Relaxed structures from a DFT study of Rh(acac)(cod) adsorbed on Rh(111) precovered with 10.2 Si per nm²

They can include metastable forms and reference structures, such as a clean host or a free molecule. Learned potentials proposed many of the starting structures, and made any amorphous part.

A slab (C13H19O2Rh101Si16), relaxed in rev-vdW-DF2 with the first 50 atoms held:
151
Lattice="13.4753 0 0 -6.7377 11.67 0 0 0 27.5" pbc="T T F"
Rh 0 1.556 6
Rh 2.695 1.556 6
Rh 5.39 1.556 6
Rh 8.085 1.556 6
Rh 10.78 1.556 6
Rh -1.347 3.89 6
Rh 1.348 3.89 6
Rh 4.043 3.89 6
Rh 6.738 3.89 6
Rh 9.433 3.89 6
Rh -2.695 6.224 6
Rh 0 6.224 6
Rh 2.695 6.224 6
Rh 5.39 6.224 6
Rh 8.085 6.224 6
Rh -4.043 8.558 6
Rh -1.347 8.558 6
Rh 1.348 8.558 6
Rh 4.043 8.558 6
Rh 6.738 8.558 6
Rh -5.39 10.892 6
Rh -2.695 10.892 6
Rh 0 10.892 6
Rh 2.695 10.892 6
Rh 5.39 10.892 6
Rh 1.348 0.778 8.2
Rh 4.043 0.778 8.2
Rh 6.738 0.778 8.2
Rh 9.433 0.778 8.2
Rh 12.128 0.778 8.2
Rh 0 3.112 8.2
Rh 2.695 3.112 8.2
Rh 5.39 3.112 8.2
Rh 8.085 3.112 8.2
Rh 10.78 3.112 8.2
Rh -1.347 5.446 8.2
Rh 1.348 5.446 8.2
Rh 4.043 5.446 8.2
Rh 6.738 5.446 8.2
Rh 9.433 5.446 8.2
Rh -2.695 7.78 8.2
Rh 0 7.78 8.2
Rh 2.695 7.78 8.2
Rh 5.39 7.78 8.2
Rh 8.085 7.78 8.2
Rh -4.043 10.114 8.2
Rh -1.347 10.114 8.2
Rh 1.348 10.114 8.2
Rh 4.043 10.114 8.2
Rh 6.738 10.114 8.2
Rh 4.044 2.331 10.338
Rh 12.122 2.331 10.338
Rh 0.013 9.348 10.346
Rh 2.678 9.348 10.343
Rh 5.386 0 10.367
Rh 8.084 0.002 10.364
Rh 10.782 -0.001 10.365
Rh 1.346 2.322 10.354
Rh 6.741 2.335 10.362
Rh 9.427 2.331 10.358
Rh -0.003 4.668 10.386
Rh 2.698 4.669 10.388
Rh 5.387 4.66 10.361
Rh 8.084 4.668 10.379
Rh 10.781 4.656 10.354
Rh -1.356 7.004 10.351
Rh 1.347 7.012 10.362
Rh 4.049 7.003 10.357
Rh 6.746 7.005 10.386
Rh 9.422 7.005 10.382
Rh -2.707 9.343 10.371
Rh 5.397 9.343 10.368
Rh 8.082 9.325 10.375
Rh -6.729 11.665 10.365
Rh -4.053 11.665 10.365
Rh -1.347 8.566 12.545
Rh 4.025 8.566 12.536
Rh 8.077 1.534 12.619
Rh -0.037 1.585 12.59
Rh 2.717 1.587 12.593
Rh 5.363 1.583 12.616
Rh 10.793 1.581 12.62
Rh -1.375 3.885 12.604
Rh 4.057 3.885 12.607
Rh 9.451 3.909 12.633
Rh -2.67 6.216 12.597
Rh -0.001 6.227 12.643
Rh 2.68 6.227 12.648
Rh 5.354 6.226 12.621
Rh -5.393 10.856 12.637
Rh 0.005 10.905 12.637
Rh 2.676 10.907 12.634
Rh 5.383 10.888 12.647
Rh 1.341 3.92 12.677
Rh 6.71 3.914 12.652
Rh 8.08 6.226 12.724
Rh -3.997 8.553 12.747
Rh 1.34 8.556 12.672
Rh -2.7 10.889 12.652
Rh 6.68 8.559 12.763
Si 2.724 0.009 14.417
Si 13.445 0.013 14.409
Si 6.713 2.309 14.449
Si 9.441 2.308 14.447
Si 1.33 2.358 14.359
Si -2.447 7.767 14.448
Si 8.084 7.849 14.409
Si 5.417 0.017 14.488
Si 10.744 0.012 14.486
Si 8.108 4.656 14.465
Si -1.392 5.34 14.452
Si 4.073 5.337 14.45
Si 1.334 5.501 14.491
Si 5.102 7.808 14.465
Si -0.097 9.296 14.459
Si 2.782 9.304 14.452
O 7.959 8.015 16.05
Rh 1.345 0.839 16.133
H 3.685 2.25 16.635
O -3.185 9.448 16.634
H -0.845 2.405 16.855
H 7.177 5.597 16.971
H 2.157 4.026 17.056
C 8.196 7.45 17.249
C 2.871 2.049 17.342
H 12.482 0.099 17.389
H 3.539 0.041 17.536
C -0.072 2.008 17.521
H 6.163 6.909 17.59
C 7.165 6.456 17.666
C -3.2 8.803 17.691
C -0.145 0.649 17.811
C 2.806 0.773 17.887
C 2.158 3.272 17.86
C -4.222 7.819 18.025
H 0.166 3.999 18.25
C 0.7 3.039 18.324
H -1.337 8.176 18.513
H -1.574 9.938 18.527
H 7.389 10.52 18.606
H 2.743 3.719 18.689
H 7.34 6.095 18.686
C -2.076 8.977 18.691
C -6.13 11.584 18.895
H -4.144 7.325 18.995
C 2.045 0.416 19.149
H 0.678 2.757 19.387
H -2.416 8.888 19.733
H -4.139 11.292 19.676
H 2.033 1.28 19.83
H 6.765 11.615 19.839

A slab (Rh100Si16), relaxed in rev-vdW-DF2 with the first 50 atoms held:
116
Lattice="13.4753 0 0 -6.7377 11.67 0 0 0 27.5" pbc="T T F"
Rh 0 1.556 6
Rh 2.695 1.556 6
Rh 5.39 1.556 6
Rh 8.085 1.556 6
Rh 10.78 1.556 6
Rh -1.347 3.89 6
Rh 1.348 3.89 6
Rh 4.043 3.89 6
Rh 6.738 3.89 6
Rh 9.433 3.89 6
Rh -2.695 6.224 6
Rh 0 6.224 6
Rh 2.695 6.224 6
Rh 5.39 6.224 6
Rh 8.085 6.224 6
Rh -4.043 8.558 6
Rh -1.347 8.558 6
Rh 1.348 8.558 6
Rh 4.043 8.558 6
Rh 6.738 8.558 6
Rh -5.39 10.892 6
Rh -2.695 10.892 6
Rh 0 10.892 6
Rh 2.695 10.892 6
Rh 5.39 10.892 6
Rh 1.348 0.778 8.2
Rh 4.043 0.778 8.2
Rh 6.738 0.778 8.2
Rh 9.433 0.778 8.2
Rh 12.128 0.778 8.2
Rh 0 3.112 8.2
Rh 2.695 3.112 8.2
Rh 5.39 3.112 8.2
Rh 8.085 3.112 8.2
Rh 10.78 3.112 8.2
Rh -1.347 5.446 8.2
Rh 1.348 5.446 8.2
Rh 4.043 5.446 8.2
Rh 6.738 5.446 8.2
Rh 9.433 5.446 8.2
Rh -2.695 7.78 8.2
Rh 0 7.78 8.2
Rh 2.695 7.78 8.2
Rh 5.39 7.78 8.2
Rh 8.085 7.78 8.2
Rh -4.043 10.114 8.2
Rh -1.347 10.114 8.2
Rh 1.348 10.114 8.2
Rh 4.043 10.114 8.2
Rh 6.738 10.114 8.2
Rh 4.04 2.329 10.342
Rh 12.127 2.328 10.344
Rh 0.003 0.001 10.368
Rh 2.691 0.001 10.366
Rh 5.387 0.001 10.361
Rh 8.084 -0.001 10.355
Rh 10.782 0.001 10.361
Rh 1.346 2.323 10.354
Rh 6.741 2.332 10.363
Rh 9.428 2.331 10.362
Rh -0.004 4.67 10.382
Rh 2.7 4.671 10.382
Rh 5.388 4.657 10.358
Rh 8.085 4.652 10.361
Rh 10.782 4.657 10.361
Rh -4.047 7.009 10.367
Rh -1.356 7.008 10.365
Rh 1.347 7.011 10.358
Rh 4.05 7.009 10.367
Rh 6.742 7.009 10.366
Rh -5.392 9.345 10.364
Rh -2.696 9.341 10.361
Rh 0.006 9.343 10.354
Rh 2.687 9.342 10.353
Rh 5.389 9.341 10.361
Rh 8.079 1.529 12.608
Rh -0.029 1.59 12.611
Rh 2.711 1.59 12.608
Rh 5.363 1.579 12.617
Rh 10.795 1.577 12.622
Rh -1.373 3.887 12.602
Rh 4.057 3.887 12.601
Rh -2.68 6.225 12.618
Rh 0.002 6.224 12.643
Rh 2.68 6.224 12.642
Rh 5.365 6.225 12.613
Rh 8.079 6.234 12.613
Rh -1.367 8.561 12.62
Rh 1.341 8.551 12.648
Rh 4.049 8.561 12.625
Rh -2.706 10.885 12.627
Rh 0.005 10.902 12.616
Rh 2.678 10.902 12.615
Rh 5.391 10.885 12.626
Rh 1.342 3.906 12.662
Rh 6.713 3.914 12.666
Rh 9.445 3.914 12.658
Rh -4.047 8.551 12.665
Rh 6.732 8.55 12.67
Rh -5.395 10.864 12.67
Si 2.739 0.04 14.447
Si 13.422 0.037 14.447
Si 6.728 2.298 14.447
Si 9.428 2.304 14.446
Si 1.343 2.362 14.436
Si -1.4 5.337 14.441
Si 4.084 5.339 14.44
Si 5.411 0.009 14.477
Si 10.751 0.005 14.477
Si 8.086 4.758 14.455
Si 1.341 5.477 14.48
Si 8.08 7.724 14.482
Si -2.616 7.771 14.476
Si 5.295 7.765 14.477
Si -0.051 9.341 14.457
Si 2.732 9.343 14.458
